Relaxed crystal structures

Y2CTe (P63/mmc), relaxed in r2SCAN+rVV10:
{"group": "P6_3/mmc", "cell": {"a": 3.844, "c": 13.93}, "sites": [["Y", "4f", "1/3", "2/3", 0.5939], ["C", "2a", 0, 0, 0], ["Te", "2c", "1/3", "2/3", 0.25]]}

Y5AuTe4 (I4/m), relaxed in r2SCAN+rVV10:
{"group": "I4/m", "cell": {"a": 9.675, "c": 6.122}, "sites": [["Y", "2a", 0, 0, 0], ["Y", "8h", 0.2235, 0.4034, 0], ["Au", "2b", 0, 0, 0.5], ["Te", "8h", 0.0908, 0.6935, 0]]}

Y4AuTe3 (Cmmm), relaxed in r2SCAN+rVV10:
{"group": "Cmmm", "cell": {"a": 8.9, "b": 12.262, "c": 4.184}, "sites": [["Y", "4g", 0.2742, 0, 0], ["Y", "4j", 0, 0.2626, 0.5], ["Au", "2c", 0.5, 0, 0.5], ["Te", "2d", 0, 0, 0.5], ["Te", "4e", 0.25, 0.25, 0]]}

Y4AuTe3 (Pm-3m), relaxed in r2SCAN+rVV10:
{"group": "Pm-3m", "cell": {"a": 6.095}, "sites": [["Au", "1a", 0, 0, 0], ["Te", "3c", 0, 0.5, 0.5], ["Y", "1b", 0.5, 0.5, 0.5], ["Y", "3d", 0.5, 0, 0]]}
